Relaxed crystal structures

Ru63Sn (Fmm2), relaxed in r2SCAN:
{"group": "Fmm2", "cell": {"a": 10.834, "b": 17.102, "c": 18.771}, "sites": [["Ru", "4a", 0, 0, 0], ["Ru", "4a", 0, 0, 0.2502], ["Ru", "4a", 0, 0, 0.5009], ["Ru", "8b", 0.25, 0.25, 0.0005], ["Ru", "8b", 0.25, 0.25, 0.2512], ["Ru", "8c", 0, 0.1251, 0.0839], ["Ru", "8c", 0, 0.1251, 0.3339], ["Ru", "8c", 0, 0.1251, 0.5839], ["Ru", "8c", 0, 0.1292, 0.8358], ["Ru", "8c", 0, 0.2497, 0.5007], ["Ru", "8c", 0, 0.2496, 0.7505], ["Ru", "8d", 0.1256, 0, 0.1258], ["Ru", "8d", 0.1255, 0, 0.3753], ["Ru", "8d", 0.1269, 0, 0.6226], ["Ru", "8d", 0.1286, 0, 0.8781], ["Ru", "8d", 0.2442, 0, 0.2511], ["Ru", "8d", 0.2492, 0, 0.0007], ["Ru", "16e", 0.1252, 0.1248, 0.4591], ["Ru", "16e", 0.1248, 0.1256, 0.209], ["Ru", "16e", 0.1252, 0.1255, 0.9589], ["Ru", "16e", 0.125, 0.2491, 0.1247], ["Ru", "16e", 0.1261, 0.2488, 0.3758], ["Ru", "16e", 0.1278, 0.1288, 0.7079], ["Ru", "16e", 0.2499, 0.1252, 0.5836], ["Ru", "16e", 0.2498, 0.1254, 0.8338], ["Sn", "4a", 0, 0, 0.7508]]}

Ru63Zn (Fmm2), relaxed in r2SCAN:
{"group": "Fmm2", "cell": {"a": 10.813, "b": 17.057, "c": 18.733}, "sites": [["Ru", "4a", 0, 0, 0], ["Ru", "4a", 0, 0, 0.25], ["Ru", "4a", 0, 0, 0.5003], ["Ru", "8b", 0.25, 0.25, 0.0001], ["Ru", "8b", 0.25, 0.25, 0.2502], ["Ru", "8c", 0, 0.1254, 0.0835], ["Ru", "8c", 0, 0.1253, 0.3334], ["Ru", "8c", 0, 0.1246, 0.5836], ["Ru", "8c", 0, 0.127, 0.8336], ["Ru", "8c", 0, 0.2494, 0.7501], ["Ru", "8c", 0, 0.2498, 0.5002], ["Ru", "8d", 0.1251, 0, 0.1252], ["Ru", "8d", 0.1251, 0, 0.3749], ["Ru", "8d", 0.1255, 0, 0.6241], ["Ru", "8d", 0.1264, 0, 0.8758], ["Ru", "8d", 0.2479, 0, 0.2504], ["Ru", "8d", 0.2496, 0, 0.0001], ["Ru", "16e", 0.1247, 0.1252, 0.2084], ["Ru", "16e", 0.1251, 0.125, 0.4585], ["Ru", "16e", 0.1251, 0.1251, 0.9585], ["Ru", "16e", 0.1252, 0.1268, 0.7085], ["Ru", "16e", 0.1254, 0.2494, 0.3752], ["Ru", "16e", 0.1251, 0.2497, 0.1249], ["Ru", "16e", 0.2499, 0.125, 0.0833], ["Ru", "16e", 0.2497, 0.1252, 0.8334], ["Zn", "4a", 0, 0, 0.7502]]}

Ru63Pt (Fmm2), relaxed in r2SCAN:
{"group": "Fmm2", "cell": {"a": 10.819, "b": 17.058, "c": 18.749}, "sites": [["Ru", "4a", 0, 0, 0.0001], ["Ru", "4a", 0, 0, 0.25], ["Ru", "4a", 0, 0, 0.5], ["Ru", "8b", 0.25, 0.25, 0.0001], ["Ru", "8b", 0.25, 0.25, 0.2499], ["Ru", "8c", 0, 0.125, 0.0834], ["Ru", "8c", 0, 0.125, 0.3335], ["Ru", "8c", 0, 0.125, 0.5834], ["Ru", "8c", 0, 0.1266, 0.8342], ["Ru", "8c", 0, 0.25, 0.0001], ["Ru", "8c", 0, 0.2496, 0.2501], ["Ru", "8d", 0.125, 0, 0.1251], ["Ru", "8d", 0.1249, 0, 0.3751], ["Ru", "8d", 0.126, 0, 0.6244], ["Ru", "8d", 0.1255, 0, 0.8759], ["Ru", "8d", 0.2485, 0, 0.2499], ["Ru", "8d", 0.2498, 0, 0], ["Ru", "16e", 0.1248, 0.125, 0.2085], ["Ru", "16e", 0.125, 0.125, 0.4585], ["Ru", "16e", 0.1251, 0.1251, 0.9585], ["Ru", "16e", 0.1251, 0.2498, 0.125], ["Ru", "16e", 0.1251, 0.2498, 0.3752], ["Ru", "16e", 0.126, 0.1266, 0.7081], ["Ru", "16e", 0.2499, 0.1251, 0.0833], ["Ru", "16e", 0.25, 0.1251, 0.3335], ["Pt", "4a", 0, 0, 0.7501]]}

NiRu63 (Fmm2), relaxed in r2SCAN:
{"group": "Fmm2", "cell": {"a": 10.807, "b": 17.028, "c": 18.715}, "sites": [["Ni", "4a", 0, 0, 0], ["Ru", "4a", 0, 0, 0.2501], ["Ru", "4a", 0, 0, 0.4999], ["Ru", "4a", 0, 0, 0.7497], ["Ru", "8b", 0.25, 0.25, 0.0002], ["Ru", "8b", 0.25, 0.25, 0.25], ["Ru", "8c", 0, 0.1247, 0.1666], ["Ru", "8c", 0, 0.1252, 0.4167], ["Ru", "8c", 0, 0.1255, 0.6666], ["Ru", "8c", 0, 0.1251, 0.9175], ["Ru", "8c", 0, 0.25, 0.2499], ["Ru", "8c", 0, 0.2499, 0.5], ["Ru", "8d", 0.1246, 0, 0.1245], ["Ru", "8d", 0.1248, 0, 0.375], ["Ru", "8d", 0.1247, 0, 0.625], ["Ru", "8d", 0.1246, 0, 0.8755], ["Ru", "8d", 0.2491, 0, 0], ["Ru", "8d", 0.2499, 0, 0.2501], ["Ru", "16e", 0.1237, 0.125, 0.0411], ["Ru", "16e", 0.1251, 0.1251, 0.2917], ["Ru", "16e", 0.1248, 0.1249, 0.5416], ["Ru", "16e", 0.1251, 0.1249, 0.7916], ["Ru", "16e", 0.1252, 0.2499, 0.1248], ["Ru", "16e", 0.1249, 0.2499, 0.875], ["Ru", "16e", 0.2498, 0.1249, 0.6667], ["Ru", "16e", 0.2499, 0.125, 0.9167]]}

Ru63Te (Fmm2), no spin, relaxed in r2SCAN:
{"group": "Fmm2", "cell": {"a": 10.834, "b": 17.101, "c": 18.775}, "sites": [["Ru", "4a", 0, 0, 0], ["Ru", "4a", 0, 0, 0.2501], ["Ru", "4a", 0, 0, 0.5008], ["Ru", "8b", 0.25, 0.25, 0.0005], ["Ru", "8b", 0.25, 0.25, 0.2512], ["Ru", "8c", 0, 0.1252, 0.0838], ["Ru", "8c", 0, 0.1251, 0.3338], ["Ru", "8c", 0, 0.1253, 0.5836], ["Ru", "8c", 0, 0.1287, 0.8358], ["Ru", "8c", 0, 0.2497, 0.5006], ["Ru", "8c", 0, 0.2496, 0.7503], ["Ru", "8d", 0.1255, 0, 0.1255], ["Ru", "8d", 0.1254, 0, 0.3753], ["Ru", "8d", 0.1268, 0, 0.6221], ["Ru", "8d", 0.129, 0, 0.878], ["Ru", "8d", 0.2439, 0, 0.2512], ["Ru", "8d", 0.2492, 0, 0.0007], ["Ru", "16e", 0.1251, 0.1248, 0.4589], ["Ru", "16e", 0.1248, 0.1256, 0.2089], ["Ru", "16e", 0.1252, 0.1256, 0.9589], ["Ru", "16e", 0.1251, 0.2493, 0.1247], ["Ru", "16e", 0.1261, 0.249, 0.3757], ["Ru", "16e", 0.1278, 0.1281, 0.7079], ["Ru", "16e", 0.25, 0.1253, 0.5835], ["Ru", "16e", 0.2502, 0.1256, 0.8338], ["Te", "4a", 0, 0, 0.7507]]}

Ru63Rh (Fmm2), relaxed in r2SCAN:
{"group": "Fmm2", "cell": {"a": 10.816, "b": 17.046, "c": 18.738}, "sites": [["Ru", "4a", 0, 0, 0.0001], ["Ru", "4a", 0, 0, 0.25], ["Ru", "4a", 0, 0, 0.5], ["Ru", "8b", 0.25, 0.25, 0], ["Ru", "8b", 0.25, 0.25, 0.2499], ["Ru", "8c", 0, 0.1251, 0.0833], ["Ru", "8c", 0, 0.125, 0.3334], ["Ru", "8c", 0, 0.1249, 0.5834], ["Ru", "8c", 0, 0.1257, 0.8335], ["Ru", "8c", 0, 0.25, 0.0001], ["Ru", "8c", 0, 0.2497, 0.2501], ["Ru", "8d", 0.125, 0, 0.1251], ["Ru", "8d", 0.1249, 0, 0.3751], ["Ru", "8d", 0.1255, 0, 0.6249], ["Ru", "8d", 0.125, 0, 0.8753], ["Ru", "8d", 0.25, 0, 0], ["Ru", "8d", 0.2495, 0, 0.2499], ["Ru", "16e", 0.1249, 0.125, 0.2083], ["Ru", "16e", 0.125, 0.125, 0.4583], ["Ru", "16e", 0.125, 0.125, 0.9584], ["Ru", "16e", 0.1253, 0.1257, 0.7083], ["Ru", "16e", 0.1251, 0.25, 0.125], ["Ru", "16e", 0.125, 0.25, 0.3751], ["Ru", "16e", 0.2499, 0.125, 0.0833], ["Ru", "16e", 0.2499, 0.125, 0.8334], ["Rh", "4a", 0, 0, 0.7501]]}

Ru63Cu (Fmm2), relaxed in r2SCAN:
{"group": "Fmm2", "cell": {"a": 10.808, "b": 17.041, "c": 18.727}, "sites": [["Ru", "4a", 0, 0, 0.0002], ["Ru", "4a", 0, 0, 0.2501], ["Ru", "4a", 0, 0, 0.5], ["Ru", "8b", 0.25, 0.25, 0.0002], ["Ru", "8b", 0.25, 0.25, 0.2504], ["Ru", "8c", 0, 0.1253, 0.1669], ["Ru", "8c", 0, 0.1254, 0.4167], ["Ru", "8c", 0, 0.1246, 0.9167], ["Ru", "8c", 0, 0.1261, 0.6672], ["Ru", "8c", 0, 0.2499, 0.0001], ["Ru", "8c", 0, 0.2498, 0.7502], ["Ru", "8d", 0.1249, 0, 0.1253], ["Ru", "8d", 0.1249, 0, 0.3752], ["Ru", "8d", 0.1254, 0, 0.6251], ["Ru", "8d", 0.1252, 0, 0.8754], ["Ru", "8d", 0.2493, 0, 0.2501], ["Ru", "8d", 0.2498, 0, 0.5003], ["Ru", "16e", 0.1244, 0.1259, 0.7915], ["Ru", "16e", 0.125, 0.1251, 0.0418], ["Ru", "16e", 0.1247, 0.125, 0.2918], ["Ru", "16e", 0.1251, 0.125, 0.5417], ["Ru", "16e", 0.1251, 0.2498, 0.1252], ["Ru", "16e", 0.1251, 0.25, 0.3752], ["Ru", "16e", 0.2498, 0.125, 0.4169], ["Ru", "16e", 0.2498, 0.1251, 0.6669], ["Cu", "4a", 0, 0, 0.7502]]}

Ru63Cu (Fmm2), relaxed in PBEsol:
{"group": "Fmm2", "cell": {"a": 10.757, "b": 16.983, "c": 18.637}, "sites": [["Ru", "4a", 0, 0, 0.0001], ["Ru", "4a", 0, 0, 0.2501], ["Ru", "4a", 0, 0, 0.5], ["Ru", "8b", 0.25, 0.25, 0.0001], ["Ru", "8b", 0.25, 0.25, 0.2503], ["Ru", "8c", 0, 0.1253, 0.1668], ["Ru", "8c", 0, 0.1254, 0.4167], ["Ru", "8c", 0, 0.1246, 0.9166], ["Ru", "8c", 0, 0.126, 0.6671], ["Ru", "8c", 0, 0.2499, 0.0001], ["Ru", "8c", 0, 0.2498, 0.7501], ["Ru", "8d", 0.1249, 0, 0.1252], ["Ru", "8d", 0.1249, 0, 0.3751], ["Ru", "8d", 0.1254, 0, 0.625], ["Ru", "8d", 0.1252, 0, 0.8754], ["Ru", "8d", 0.2492, 0, 0.2501], ["Ru", "8d", 0.2498, 0, 0.5002], ["Ru", "16e", 0.1245, 0.1259, 0.7915], ["Ru", "16e", 0.125, 0.1251, 0.0417], ["Ru", "16e", 0.1247, 0.125, 0.2917], ["Ru", "16e", 0.1251, 0.125, 0.5417], ["Ru", "16e", 0.1251, 0.2498, 0.1251], ["Ru", "16e", 0.1251, 0.25, 0.3751], ["Ru", "16e", 0.2498, 0.125, 0.4168], ["Ru", "16e", 0.2498, 0.1251, 0.6668], ["Cu", "4a", 0, 0, 0.7502]]}

Ru63Sb (Fmm2), relaxed in r2SCAN:
{"group": "Fmm2", "cell": {"a": 10.834, "b": 17.101, "c": 18.771}, "sites": [["Ru", "4a", 0, 0, 0], ["Ru", "4a", 0, 0, 0.2502], ["Ru", "4a", 0, 0, 0.5009], ["Ru", "8b", 0.25, 0.25, 0.0005], ["Ru", "8b", 0.25, 0.25, 0.2512], ["Ru", "8c", 0, 0.1251, 0.0838], ["Ru", "8c", 0, 0.1251, 0.3339], ["Ru", "8c", 0, 0.1252, 0.5838], ["Ru", "8c", 0, 0.1289, 0.8358], ["Ru", "8c", 0, 0.2497, 0.5007], ["Ru", "8c", 0, 0.2496, 0.7504], ["Ru", "8d", 0.1255, 0, 0.3753], ["Ru", "8d", 0.1256, 0, 0.1257], ["Ru", "8d", 0.1266, 0, 0.6225], ["Ru", "8d", 0.1288, 0, 0.8779], ["Ru", "8d", 0.2443, 0, 0.2512], ["Ru", "8d", 0.2492, 0, 0.0007], ["Ru", "16e", 0.1252, 0.1248, 0.459], ["Ru", "16e", 0.1248, 0.1256, 0.2089], ["Ru", "16e", 0.1252, 0.1255, 0.9589], ["Ru", "16e", 0.1251, 0.2492, 0.1247], ["Ru", "16e", 0.1261, 0.2489, 0.3758], ["Ru", "16e", 0.1277, 0.1284, 0.7079], ["Ru", "16e", 0.2499, 0.1252, 0.5836], ["Ru", "16e", 0.25, 0.1256, 0.3339], ["Sb", "4a", 0, 0, 0.7508]]}

Ru63Ir (Fmm2), relaxed in r2SCAN:
{"group": "Fmm2", "cell": {"a": 10.818, "b": 17.048, "c": 18.742}, "sites": [["Ru", "4a", 0, 0, 0], ["Ru", "4a", 0, 0, 0.25], ["Ru", "4a", 0, 0, 0.5], ["Ru", "8b", 0.25, 0.25, 0], ["Ru", "8b", 0.25, 0.25, 0.2499], ["Ru", "8c", 0, 0.125, 0.0833], ["Ru", "8c", 0, 0.125, 0.3334], ["Ru", "8c", 0, 0.1251, 0.5832], ["Ru", "8c", 0, 0.1256, 0.8336], ["Ru", "8c", 0, 0.25, 0], ["Ru", "8c", 0, 0.2497, 0.25], ["Ru", "8d", 0.125, 0, 0.125], ["Ru", "8d", 0.1249, 0, 0.375], ["Ru", "8d", 0.1252, 0, 0.6248], ["Ru", "8d", 0.1252, 0, 0.8752], ["Ru", "8d", 0.25, 0, 0], ["Ru", "8d", 0.2496, 0, 0.25], ["Ru", "16e", 0.125, 0.125, 0.2083], ["Ru", "16e", 0.125, 0.125, 0.4583], ["Ru", "16e", 0.125, 0.125, 0.9584], ["Ru", "16e", 0.1254, 0.1256, 0.7082], ["Ru", "16e", 0.1251, 0.2499, 0.125], ["Ru", "16e", 0.125, 0.25, 0.3751], ["Ru", "16e", 0.25, 0.125, 0.0833], ["Ru", "16e", 0.2498, 0.1251, 0.3334], ["Ir", "4a", 0, 0, 0.75]]}
